Relaxed structures: P-6m2 WC(11-20) on C2/c Pd5B2(100)

2 cells of WC(11-20) on 1 of Pd5B2(100), with [1-100] along [010]; the film is strained by −1.4% and −3.3% in the plane and +1.4% along its normal. The learned potential PET-MAD placed the film on the substrate, for up to three pairs of terminations. DFT then relaxed up to 6 Å on each side of the interface, with the rest of the substrate held and the rest of the film rigid, and the same atoms of each slab alone.

The interface (8 B, 16 C, 20 Pd and 16 W atoms), relaxed in r2SCAN+rVV10:
60
Lattice="4.9627 0 0 0 5.4769 0 0 0 38.4" pbc="T T F"
Pd 3.024 1.745 7.649
Pd 1.935 4.484 7.648
B 1.202 0.889 8.11
B 3.755 3.627 8.107
Pd 0.412 2.589 8.933
Pd 4.547 5.327 8.935
Pd 2.072 0.629 10.094
Pd 2.886 3.368 10.093
B 1.472 2.201 11.378
B 3.487 4.939 11.376
Pd 4.492 1.368 11.487
Pd 0.468 4.106 11.488
Pd 2.134 0.573 12.759
Pd 2.829 3.311 12.759
Pd 0.433 2.517 13.898
Pd 4.515 5.274 13.89
B 3.496 1.676 14.227
B 1.455 4.398 14.211
Pd 2.175 0.471 15.469
Pd 2.77 3.218 15.473
Pd 0.269 4.104 16.283
Pd 4.667 1.372 16.39
B 1.053 0.178 17.49
B 4.03 2.954 17.644
Pd 2.173 2.014 17.963
Pd 2.905 4.782 17.999
Pd 0.359 4.192 18.955
Pd 4.739 1.466 19.145
W 2.663 0.439 20.547
W 2.702 3.186 20.516
C 1.143 1.809 20.664
C 1.167 4.539 20.747
W 0.21 0.45 21.995
C 3.499 1.818 21.99
W 0.213 3.18 21.988
C 3.508 4.551 21.983
W 2.678 0.445 23.47
C 1.014 1.813 23.468
W 2.682 3.182 23.466
C 1.014 4.551 23.469
W 0.192 0.444 24.932
C 3.494 1.813 24.936
W 0.192 3.182 24.932
C 3.495 4.551 24.935
W 2.672 0.444 26.402
C 1.006 1.812 26.402
W 2.672 3.183 26.402
C 1.006 4.551 26.402
W 0.195 0.444 27.87
C 3.49 1.811 27.867
W 0.195 3.183 27.87
C 3.49 4.55 27.867
W 2.682 0.445 29.373
C 1.015 1.811 29.356
W 2.682 3.183 29.373
C 1.015 4.549 29.356
W 0.115 0.444 30.734
C 3.602 1.81 30.667
W 0.115 3.182 30.734
C 3.602 4.549 30.667

The strained slab of P-6m2 WC(11-20) alone (16 C and 16 W atoms), relaxed in r2SCAN+rVV10:
32
Lattice="4.9627 0 0 0 5.4769 0 0 0 24" pbc="T T F"
W 2.608 0.419 6.947
W 2.608 3.157 6.947
C 1.121 1.788 6.988
C 1.121 4.526 6.988
W 0.204 0.419 8.331
C 3.511 1.788 8.339
W 0.204 3.157 8.331
C 3.511 4.526 8.339
W 2.682 0.419 9.811
C 1.018 1.788 9.807
W 2.682 3.157 9.811
C 1.018 4.526 9.807
W 0.195 0.419 11.273
C 3.499 1.788 11.279
W 0.195 3.157 11.273
C 3.499 4.526 11.279
W 2.677 0.419 12.742
C 1.012 1.787 12.742
W 2.677 3.158 12.742
C 1.012 4.525 12.742
W 0.201 0.419 14.21
C 3.495 1.786 14.206
W 0.201 3.157 14.21
C 3.495 4.524 14.206
W 2.688 0.42 15.713
C 1.021 1.785 15.696
W 2.688 3.158 15.713
C 1.021 4.524 15.696
C 3.608 1.785 17.007
C 3.608 4.524 17.007
W 0.12 0.418 17.074
W 0.12 3.157 17.074

The interface (8 B, 16 C, 20 Pd and 16 W atoms), relaxed in r2SCAN+rVV10:
60
Lattice="4.9627 0 0 0 5.4769 0 0 0 38.4" pbc="T T F"
Pd 2.087 0.616 7.553
Pd 2.853 3.353 7.555
Pd 4.535 1.389 8.816
B 1.514 2.244 8.781
Pd 0.41 4.127 8.819
B 3.43 4.983 8.776
Pd 2.144 0.597 10.2
Pd 2.809 3.335 10.202
Pd 0.431 2.566 11.336
Pd 4.528 5.304 11.335
B 3.497 1.701 11.674
B 1.461 4.441 11.675
Pd 2.127 0.561 12.871
Pd 2.836 3.299 12.871
Pd 4.608 1.381 13.822
Pd 0.355 4.12 13.822
B 1.043 0.273 14.974
B 3.942 3.011 14.986
Pd 2.077 2.147 15.429
Pd 2.919 4.886 15.351
Pd 4.659 1.372 16.547
Pd 0.35 4.155 16.464
B 1.175 2.49 17.547
Pd 2.209 0.592 17.929
B 4.091 5.182 17.913
Pd 3.01 3.317 18.049
Pd 0.46 3.899 19.097
Pd 4.867 1.167 19.281
W 2.882 4.987 20.603
W 2.845 2.272 20.661
C 1.325 0.892 20.77
C 1.345 3.638 20.86
C 3.673 0.88 22.097
W 0.388 2.251 22.103
C 3.68 3.63 22.09
W 0.39 4.998 22.093
C 1.189 0.886 23.575
W 2.852 2.256 23.577
C 1.189 3.628 23.576
W 2.856 4.996 23.572
C 3.669 0.887 25.042
W 0.366 2.257 25.038
C 3.67 3.627 25.04
W 0.366 4.996 25.037
C 1.18 0.887 26.508
W 2.846 2.257 26.507
C 1.18 3.625 26.508
W 2.846 4.996 26.507
C 3.664 0.886 27.972
W 0.369 2.257 27.975
C 3.664 3.624 27.972
W 0.369 4.996 27.975
C 1.189 0.885 29.462
W 2.857 2.258 29.479
C 1.189 3.624 29.462
W 2.857 4.996 29.479
C 3.776 0.885 30.773
W 0.289 2.257 30.839
C 3.776 3.623 30.773
W 0.289 4.995 30.839

The interface (8 B, 16 C, 20 Pd and 16 W atoms), relaxed in r2SCAN+rVV10:
60
Lattice="4.9627 0 0 0 5.4769 0 0 0 38.4" pbc="T T F"
Pd 0.361 2.635 7.636
Pd 4.597 5.372 7.634
Pd 2.892 1.833 8.766
Pd 2.07 4.571 8.766
B 0.939 0.979 8.909
B 4.024 3.718 8.909
Pd 0.321 2.498 10.289
Pd 4.645 5.237 10.287
Pd 2.155 0.609 11.203
Pd 2.809 3.349 11.202
B 1.47 2.194 12.43
B 3.491 4.932 12.436
Pd 4.504 1.353 12.684
Pd 0.459 4.092 12.684
Pd 2.134 0.573 13.905
Pd 2.829 3.311 13.905
Pd 0.445 2.527 15.151
Pd 4.509 5.269 15.166
B 1.489 4.425 15.325
B 3.468 1.69 15.352
Pd 2.085 0.553 16.582
Pd 2.87 3.32 16.569
Pd 4.592 1.35 17.701
Pd 0.369 4.051 17.669
B 1.014 0.204 18.77
Pd 2.058 2.189 18.901
B 4.023 2.922 18.983
Pd 2.935 4.94 19.01
W 0.322 1.398 20.619
C 3.718 2.782 20.56
W 0.388 4.189 20.559
C 3.778 0.026 20.758
W 2.839 1.435 22.024
C 1.174 2.799 22.012
W 2.849 4.166 22.023
C 1.188 0.059 22.054
C 3.649 0.06 23.507
W 0.348 1.431 23.514
C 3.649 2.797 23.494
W 0.354 4.165 23.509
C 1.166 0.057 24.974
W 2.828 1.428 24.969
C 1.168 2.798 24.973
W 2.829 4.166 24.968
C 3.642 0.058 26.441
W 0.345 1.429 26.44
C 3.642 2.796 26.441
W 0.345 4.167 26.44
C 1.163 0.057 27.905
W 2.831 1.428 27.909
C 1.163 2.795 27.905
W 2.831 4.167 27.909
C 3.651 0.056 29.395
W 0.355 1.429 29.412
C 3.651 2.795 29.395
W 0.355 4.167 29.412
C 1.275 0.056 30.706
C 1.275 2.794 30.706
W 2.751 1.428 30.772
W 2.751 4.166 30.772
